Relaxed structures: amorphous Pb50Nb44Te6 oxide

A learned potential made each cell by melting and quenching, and DFT then relaxed it at 0 K.

A cell of the glass, with its volume free (Nb16O62Pb18Te2), relaxed in r2SCAN+rVV10:
98
Lattice="12.0237 0 0 0 12.0237 0 0 0 12.0237" pbc="T T T"
O 6.743 6.578 0.059
O 9.719 6.342 0.281
O 3.069 11.332 0.301
O 0.176 11.51 0.422
Pb 5.711 0.359 0.465
O 11.665 4.117 0.649
O 10.287 1.638 0.753
Pb 0.635 1.761 0.803
Nb 1.625 10.309 0.995
Nb 6.34 8.475 1.147
O 6.211 10.304 1.249
O 0.471 6.597 1.316
Pb 2.769 7.228 1.39
Pb 8.834 4.128 1.56
Pb 10.428 11.009 1.81
Pb 10.538 7.644 2.204
O 0.054 9.562 2.233
Nb 0.446 5.115 2.437
O 7.844 7.996 2.517
O 2.285 4.912 2.565
O 5.191 8.195 2.597
O 2.532 9.857 2.638
O 6.696 2.417 2.835
O 10.365 5.204 2.852
O 0.38 3.168 3.009
O 11.282 0.612 3.117
Pb 4.638 10.392 3.409
O 7.781 4.839 3.45
Pb 8.041 0.605 3.631
O 9.487 2.678 3.733
Pb 2.98 3.071 3.954
O 0.411 6.205 4.101
Nb 11.255 2.113 4.15
O 9.607 9.31 4.324
Nb 6.765 3.378 4.427
Nb 7.93 8.369 4.358
Pb 1.181 9.087 4.422
O 6.878 9.971 4.442
Pb 4.44 6.772 4.544
Nb 9.386 4.963 4.665
O 5.084 3.986 4.761
O 1.294 1.505 4.927
O 9.25 6.755 5.044
O 3.878 9.009 5.137
O 6.58 7.263 5.2
O 11.079 4.206 5.314
O 7.153 1.717 5.376
O 11.68 10.758 5.367
O 2.006 4.114 5.718
O 8.179 4.12 5.814
O 8.61 11.505 5.786
O 10.964 1.294 5.857
Nb 0.691 5.343 5.853
O 2.218 10.984 5.933
O 5.15 11.398 5.867
Nb 0.679 0.237 6.122
O 1.963 6.892 6.193
Nb 10.096 9.971 6.259
Nb 6.896 10.694 6.403
O 8.203 9.119 6.57
Nb 3.815 10.215 6.726
O 10.935 8.438 6.824
O 4.478 6.49 6.884
Pb 8.804 1.506 7.108
O 5.722 9.407 7.346
Pb 6.553 7.266 7.501
O 0.019 5.585 7.562
Pb 10.018 6.69 7.803
O 10.325 11.017 7.781
O 0.824 0.596 7.896
Te 2.939 6.899 7.865
O 2.97 8.778 7.88
O 7.027 11.909 7.893
O 3.781 11.299 8.281
O 7.338 3.143 8.499
Pb 5.196 0.912 8.776
O 4.68 7.164 9.405
Pb 11.729 11.458 9.463
O 9.722 7.908 9.807
O 9.806 0.671 9.902
O 8.107 5.74 9.852
Nb 7.408 3.95 10.056
Pb 7.859 10.598 10.112
O 5.667 4.579 10.377
Pb 3.771 9.904 10.442
O 5.696 11.432 10.46
O 0.186 2.548 10.577
O 9.589 3.525 10.701
Te 11.407 4.189 10.802
Nb 5.052 6.34 11.017
Nb 8.646 7.157 11.09
O 7.395 2.485 11.326
Nb 9.105 1.465 11.392
O 3.516 5.807 11.782
O 7.931 8.823 11.763
O 4.868 8.232 11.896
O 1.817 8.875 11.906
O 8.075 12.02 11.959

A cell of the glass, with its volume free (Nb16O62Pb18Te2), relaxed in r2SCAN+rVV10:
98
Lattice="11.683 0 0 0 11.683 0 0 0 11.683" pbc="T T T"
Pb 9.011 8.867 0.061
Pb 1.87 1.714 0.288
O 10.091 10.879 0.682
O 6.311 1.585 0.832
Pb 9.86 4.066 1.011
O 10.928 7.975 0.966
O 8.672 6.24 1.117
Te 7.771 0.481 1.176
O 6.428 8.301 1.22
Nb 6.811 6.29 1.303
O 2.45 8.193 1.344
O 4.585 6.386 1.566
Pb 0.481 9.875 1.62
O 6.485 4.465 1.668
Pb 4.255 3.89 1.789
O 11.489 5.059 2.286
O 2.089 0.121 2.491
O 8.634 9.096 2.53
O 8.614 1.383 2.632
O 1.622 2.795 2.569
Nb 3.319 7.302 2.654
Pb 10.029 7.055 2.982
Nb 6.852 8.829 3.025
O 2.495 5.626 3.111
O 6.966 6.753 3.205
O 6.261 10.571 3.281
O 11.119 0.636 3.566
Nb 1.26 1.259 3.621
O 4.719 8.357 3.584
Nb 0.886 4.621 3.735
O 4.633 2.547 3.807
O 9.087 3.918 3.77
O 11.198 9.094 3.925
Nb 9.79 2.23 4.025
O 2.215 8.231 4.176
Pb 6.948 4.595 4.308
O 11.564 2.981 4.412
Pb 4.224 10.658 4.374
Pb 9.462 10.621 4.597
O 0.255 5.782 4.986
O 7.64 8.727 5.005
O 2.41 1.321 5.143
O 2.247 3.967 5.263
Te 0.805 8.781 5.325
Nb 3.779 2.786 5.359
O 1.307 10.575 5.354
O 9.181 1.706 5.616
O 8.262 6.065 5.611
O 4.823 4.355 5.931
Pb 4.351 7.417 5.919
O 5.116 9.593 6.318
Nb 8.178 7.693 6.455
O 7.352 3.633 6.739
O 9.993 8.171 6.726
O 4.771 1.876 6.779
O 9.968 11.004 6.894
Pb 0.501 0.539 7.036
Pb 9.525 4.507 6.968
Pb 1.712 5.326 6.997
O 2.598 8.387 7.157
O 6.296 7.497 7.27
Nb 5.718 3.548 7.534
O 8.042 9.263 7.924
Pb 8.607 0.95 8.03
Nb 5.967 9.579 8.032
O 0.316 9.818 8.037
O 0.235 4.051 8.095
O 3.457 3.73 8.172
O 6.404 11.357 8.24
O 2.38 11.54 8.174
Nb 10.06 9.497 8.292
O 8.414 6.348 8.353
Nb 2.224 9.653 8.486
O 5.607 5.174 8.643
Pb 4.435 0.754 8.968
O 6.183 2.436 8.993
O 4.263 9.813 8.956
O 9.411 3.383 9.066
O 11.169 1.383 9.196
Nb 6.778 6.58 9.152
O 6.225 8.338 9.632
O 9.682 10.92 9.615
Nb 11.175 3.338 9.658
O 10.399 8.268 9.666
Nb 3.334 4.363 9.922
O 3.217 6.195 10.098
O 1.978 8.9 10.143
O 1.714 3.6 10.434
O 10.882 4.819 10.855
Pb 0.294 6.988 10.87
Nb 10.685 0.368 10.959
Pb 6.976 3.259 10.994
O 6.711 6.096 10.973
Pb 4.023 8.174 11.049
O 4.561 3.568 11.077
O 0.726 11.451 11.243
O 8.76 1.286 11.442
O 11.292 2.194 11.594

A cell of the glass, with its volume free (Nb16O62Pb18Te2), relaxed in r2SCAN+rVV10:
98
Lattice="12.0191 0 0 0 12.0191 0 0 0 12.0191" pbc="T T T"
O 3.805 10.171 0.299
O 9.43 11.884 0.43
O 3.515 0.625 0.541
Nb 7.683 0.338 0.673
O 5.292 5.122 0.705
Pb 5.548 8.632 0.7
Pb 9.863 9.588 0.658
O 6.719 10.804 0.883
Pb 1.164 2.391 0.956
Pb 5.006 2.518 0.998
O 2.994 3.648 1.04
Te 11.766 5.704 1.081
Nb 3.41 5.607 1.289
O 1.529 6.249 1.343
O 11.573 10.196 1.926
O 4.229 7.124 2.045
Nb 3.43 11.084 2.035
O 7.232 0.854 2.436
O 1.771 11.68 2.542
O 0.586 3.787 2.7
O 2.493 9.27 2.655
O 4.983 9.82 2.829
O 4.506 0.324 2.912
Nb 0.713 9.573 3.184
Nb 6.426 11.148 3.173
O 3.064 5.058 3.352
O 7.923 10.223 3.414
O 11.958 7.997 3.722
Pb 3.991 7.958 4.103
Nb 1.694 4.097 4.152
Pb 0.562 0.868 4.302
O 2.424 2.45 4.478
Pb 7.776 4.812 4.607
O 8.808 2.623 4.717
O 0.694 10.441 4.921
O 6.002 6.863 5.001
O 6.035 11.565 4.95
Pb 4.401 1.267 5.232
O 11.774 3.249 5.208
O 8.776 6.778 5.352
Pb 10.514 8.328 5.545
O 10.536 0.625 5.647
O 1.539 5.289 5.736
O 3.21 11.433 5.665
Nb 10.16 2.665 5.913
Pb 8.127 11.418 5.886
Nb 7.211 7.419 6.327
O 7.376 9.223 6.304
Nb 1.909 10.499 6.61
O 0.933 0.57 6.687
O 9.502 4.271 6.736
O 6.964 4.896 6.765
O 2.559 8.815 6.794
Pb 4.743 5.386 6.9
O 11.629 6.981 6.902
Te 0.273 5.273 7.171
Nb 11.056 0.015 7.422
O 3.359 1.939 7.508
O 0.053 10.262 7.583
O 5.778 7.286 7.742
O 10.27 1.837 7.776
Pb 5.323 10.335 7.801
O 9.599 10.953 7.812
O 6.907 11.934 7.899
O 8.312 6.865 8.084
Nb 1.891 1.299 8.32
Nb 8.353 4.674 8.314
O 2.315 11.202 8.442
O 1.505 5.793 8.518
O 0.802 2.822 8.631
O 7.942 2.997 8.85
Pb 2.9 7.645 8.908
O 4.213 5.13 9.106
O 11.91 0.286 9.171
Pb 5.91 1.823 9.19
O 6.875 9.377 9.209
O 9.989 4.868 9.283
O 0.97 8.555 9.503
Nb 7.097 7.534 9.554
Pb 8.219 11.15 9.581
Pb 10.628 7.283 9.731
Nb 0.361 10.285 9.666
Pb 10.72 2.699 9.836
O 6.949 5.347 9.761
O 4.776 11.402 9.912
Pb 2.273 4.153 10.138
O 2.59 1.276 10.16
O 10.782 9.885 10.49
Nb 5.246 5.221 10.748
O 5.535 7.27 10.664
O 8.473 7.732 10.726
O 4.986 3.333 10.864
Nb 3.288 11.644 10.943
O 1.536 10.841 11.034
O 6.951 1.336 11.307
O 3.334 5.937 11.396
O 0.13 4.292 11.886
O 11.283 7.051 11.914

A cell of the glass, with its volume free (Nb16O65Pb19Te3), relaxed in r2SCAN+rVV10:
103
Lattice="11.9419 0 0 0 11.9419 0 0 0 11.9419" pbc="T T T"
O 9.284 5.168 0.024
O 6.428 1.946 0.25
O 7.388 6.763 0.224
Nb 9.448 7.096 0.25
Nb 6.063 8.195 0.198
O 5.312 10.081 0.189
O 4.613 7.165 0.287
Nb 11.269 11.47 0.333
Pb 1.649 2.302 0.525
Te 3.612 10.717 0.646
Pb 6.953 4.552 0.878
O 7.704 11.462 1.026
O 0.557 0.415 1.392
Nb 10.429 4.171 1.375
O 11.022 6.351 1.366
O 9.507 2.575 1.491
O 10.255 10.531 1.559
Nb 8.351 9.787 1.662
O 0.262 3.789 1.808
O 9.278 7.921 2.047
O 6.702 8.805 2.001
Pb 2.265 5.08 2.203
Pb 4.965 2.241 2.403
O 2.791 2.828 2.383
O 5.022 5.073 2.411
O 4.64 11.807 2.356
Pb 8.6 1.096 3.037
O 9.676 4.909 3.006
Nb 10.582 6.805 3.302
O 8.557 10.216 3.558
O 0.267 6.294 3.93
Pb 1.082 0.082 4.049
O 3.222 10.104 3.974
O 10.775 8.633 4.074
O 10.512 0.145 4.161
Nb 5.163 5.417 4.192
Pb 2.628 7.875 4.206
Nb 4.601 11.305 4.183
O 6.041 0.971 4.331
O 4.951 7.326 4.442
O 7.929 2.817 4.516
O 7.043 5.502 4.6
Pb 7.064 8.142 4.616
O 3.285 5.317 4.746
Nb 10.137 10.3 4.749
O 5.216 3.499 4.926
O 9.519 6.461 4.893
Pb 1.23 3.769 5.149
O 5.888 10.259 5.068
O 3.464 0.537 5.212
O 10.404 3.538 5.384
Nb 8.867 4.599 5.364
O 0.06 10.496 5.581
Te 6.483 2.35 5.701
O 0.908 1.483 5.91
O 1.823 8.327 6.298
O 9.097 10.402 6.251
Pb 10.676 1.412 6.53
Pb 11.326 6.515 6.612
O 3.088 3.023 6.677
O 7.521 3.78 6.7
Nb 2.864 1.227 6.944
Pb 6.954 10.915 6.967
O 9.353 5.335 7.087
O 1.175 4.886 7.209
Pb 3.468 5.354 7.229
O 6.77 8.688 7.178
Nb 0.802 9.594 7.175
O 2.059 11.196 7.498
O 11.144 8.669 7.61
O 4.335 0.804 7.963
O 6.18 5.914 8.335
O 11.61 11.291 8.428
O 1.678 1.584 8.644
O 10.773 2.547 8.663
Nb 6.879 7.561 8.664
Pb 8.121 4.579 8.806
O 1.463 9.063 8.977
Pb 3.773 9.194 9.037
O 8.609 7.263 9.108
Pb 1.068 3.854 9.212
O 3.435 4.208 9.359
Pb 9.9 9.348 9.435
Te 1.213 11.772 9.373
O 3.464 7.011 9.646
O 6.617 0.095 10.084
Pb 4.777 1.716 10.087
O 6.1 8.41 10.163
Nb 10.365 2.076 10.383
O 8.462 2.268 10.388
O 0.029 0.872 10.673
Nb 3.928 5.482 10.689
O 10.629 7.688 10.885
Pb 1.207 8.089 11.019
O 5.563 4.695 11.105
O 2.942 9.701 11.079
O 0.057 10.131 11.274
O 9.672 0.341 11.378
Nb 7.598 0.779 11.43
O 11.089 3.426 11.35
O 3.593 0.432 11.693
O 2.57 5.043 11.841
O 8.452 8.972 11.843

A cell of the glass, with its volume free (Nb16O62Pb18Te2), relaxed in r2SCAN+rVV10:
98
Lattice="11.8389 0 0 0 11.8389 0 0 0 11.8389" pbc="T T T"
O 8.392 3.645 0.07
Pb 0.904 11.167 0.365
Nb 3.753 9.242 0.451
O 0.773 3.506 0.699
Pb 6.936 7.092 0.692
O 5.635 2.793 0.779
O 11.47 6.523 0.854
Pb 1.966 5.634 1.143
O 9.47 9.191 1.079
O 1.539 1.078 1.676
Nb 8.67 4.033 1.85
O 4.89 8.663 1.789
O 5.159 5.689 1.892
O 8.701 5.901 1.935
O 2.488 9.998 1.944
O 8.675 1.767 1.994
Te 0.007 2.375 2.008
O 3.283 3.419 2.008
Nb 5.148 3.862 2.216
O 10.431 3.921 2.533
O 11.776 9.125 2.602
Nb 10.001 9.703 2.775
O 7.128 3.836 2.909
O 2.085 7.288 3.083
O 10.492 11.547 3.14
Pb 10.593 6.207 3.338
Nb 1.76 9.038 3.372
Nb 8.556 0.717 3.54
O 0.845 2.928 3.596
O 8.196 10.585 3.565
Pb 4.615 7.292 3.67
Pb 2.87 1.995 3.811
O 9.499 8.414 4.006
O 6.824 1.171 4.07
O 4.867 3.392 4.088
O 6.634 8.357 4.621
O 3.262 9.321 4.622
O 8.894 5.509 4.917
O 9.391 1.503 4.951
O 0.81 9.775 4.997
Pb 5.265 11.532 5.095
Pb 6.836 3.245 5.179
Pb 11.302 0.11 5.288
O 2.851 5.628 5.347
Nb 7.995 9.335 5.279
O 9.768 10.541 6.065
O 6.991 10.622 6.188
Nb 2.285 9.925 6.341
O 2.998 2.748 6.484
O 3.331 11.422 6.536
O 0.449 4.051 6.553
Nb 8.836 6.089 6.616
O 8.635 8.067 6.614
Nb 2.344 4.602 6.668
O 5.625 1.632 6.767
O 10.795 6.561 7.098
Pb 5.211 7.152 7.092
O 7.133 5.758 7.313
O 2.957 8.534 7.362
Pb 10.624 9.192 7.634
O 0.922 10.554 7.562
O 9.519 4.541 7.676
Pb 8.338 0.5 7.819
Nb 4.446 2.526 7.852
O 3.986 4.53 7.874
Nb 11.408 4.937 7.997
Pb 1.037 1.082 8.071
O 1.537 5.655 8.117
O 6.321 8.564 8.396
O 10.582 0.683 8.681
O 3.447 1.466 8.981
O 11.398 3.264 9.092
O 4.16 6.759 9.175
O 5.566 3.368 9.276
Pb 2.064 7.569 9.258
O 8.587 10.221 9.252
Pb 3.656 11.008 9.259
O 5.981 11.458 9.263
Pb 7.911 4.361 9.636
O 8.558 2.023 9.68
Nb 6.579 9.773 9.703
O 11.382 5.963 9.778
Nb 4.604 5.066 9.894
Te 10.641 1.842 10.204
O 0.707 1.053 10.384
O 10.837 8.87 10.595
O 5 9.283 10.778
O 6.063 5.61 10.869
O 3.204 4.661 10.984
O 8.867 6.717 11.029
Nb 10.649 6.988 11.128
Nb 9.33 10.012 11.07
O 7.491 9.594 11.441
O 3.061 10.97 11.492
O 9.773 11.695 11.474
Pb 7.337 1.484 11.751
Pb 2.771 2.294 11.773
O 2.692 7.861 11.796

A cell of the glass, with its volume free (Nb16O62Pb18Te2), relaxed in r2SCAN+rVV10:
98
Lattice="12.0408 0 0 0 12.0408 0 0 0 12.0408" pbc="T T T"
Pb 9.717 6.569 0.093
O 4.717 7.596 0.244
O 9.866 1.261 0.325
Pb 3.828 5.424 0.343
O 6.631 10.028 0.256
O 3.743 0.705 0.394
Nb 5.206 11.583 0.448
Nb 6.454 8.243 0.535
Te 11.719 1.529 0.857
O 9.102 4.277 0.868
Nb 0.783 7.505 1.021
O 7.931 7.163 1.313
O 6.453 0.407 1.508
Pb 8.581 11.599 1.506
O 4.229 10.369 1.608
O 11.187 6.905 1.758
O 1.653 9.002 1.812
O 5.965 5.246 2.106
Pb 2.201 11.223 2.143
O 11.468 2.608 2.342
O 11.359 0.049 2.415
O 6.166 8.263 2.527
O 1.753 6.362 2.694
Pb 3.75 8.329 2.924
Nb 6.869 6.471 2.997
O 8.9 1.131 3.095
Pb 8.097 3.327 3.061
Pb 4.813 1.669 3.591
O 8.441 5.681 3.665
Nb 10.646 1.17 3.844
O 2.873 10.135 4.049
Pb 10.132 7.113 4.183
O 11.499 5.329 4.252
O 4.471 3.783 4.391
O 9.854 3.051 4.539
Nb 1.431 5.985 4.474
O 5.889 6.446 4.709
Pb 11.861 9.96 4.676
O 3.277 0.772 5.017
O 0.052 2.018 5.034
O 10.469 11.841 5.049
O 6.465 1.611 5.167
O 3.223 6.138 5.182
O 0.791 7.506 5.263
Nb 11.434 3.767 5.42
O 1.296 4.289 5.557
Nb 4.898 5.092 5.569
Nb 3.362 10.925 5.693
O 5.158 10.776 5.833
O 1.135 11.173 6.011
O 6.55 4.204 6.27
O 10.447 9.239 6.327
O 9.999 6.604 6.448
Pb 2.11 1.915 6.559
Nb 6.221 2.315 6.822
O 2.971 9.492 6.95
O 4.391 2.905 7.082
O 10.9 3.893 7.208
Pb 2.149 7.372 7.439
Pb 9.702 11.256 7.403
O 4.463 5.472 7.503
Nb 10.713 7.845 7.698
O 2.927 11.906 7.707
Pb 8.757 4.883 7.771
O 0.518 8.968 7.783
Nb 1.277 10.71 7.902
O 6.063 0.684 7.977
O 7.695 2.565 8.083
Pb 5.336 10.564 8.171
O 11.939 6.596 8.424
O 11.839 11.679 8.374
O 7.478 9.764 8.708
O 9.146 7.214 8.847
Nb 4.178 4.03 8.875
Pb 5.428 7.145 9.049
O 10.232 9.44 9.01
O 2.491 3.487 9.185
Pb 0.017 4.486 9.273
O 3.408 8.11 9.507
O 8.615 0.226 9.596
Nb 7.199 1.284 9.623
O 5.241 2.72 9.625
Nb 8.49 8.753 9.825
O 1.762 10.381 9.911
O 9.743 4.329 10.012
Pb 3.603 0.958 10.078
O 4.565 5.419 10.175
O 5.899 0.293 10.687
O 7.108 7.638 10.781
O 4.303 10.419 10.799
Te 2.883 9.207 10.928
Pb 11.226 10.377 10.868
O 7.79 2.493 11.012
O 9.208 9.333 11.449
Nb 9.476 3.211 11.487
O 11.472 3.004 11.592
O 0.009 8.431 11.628
O 1.852 6.424 11.986
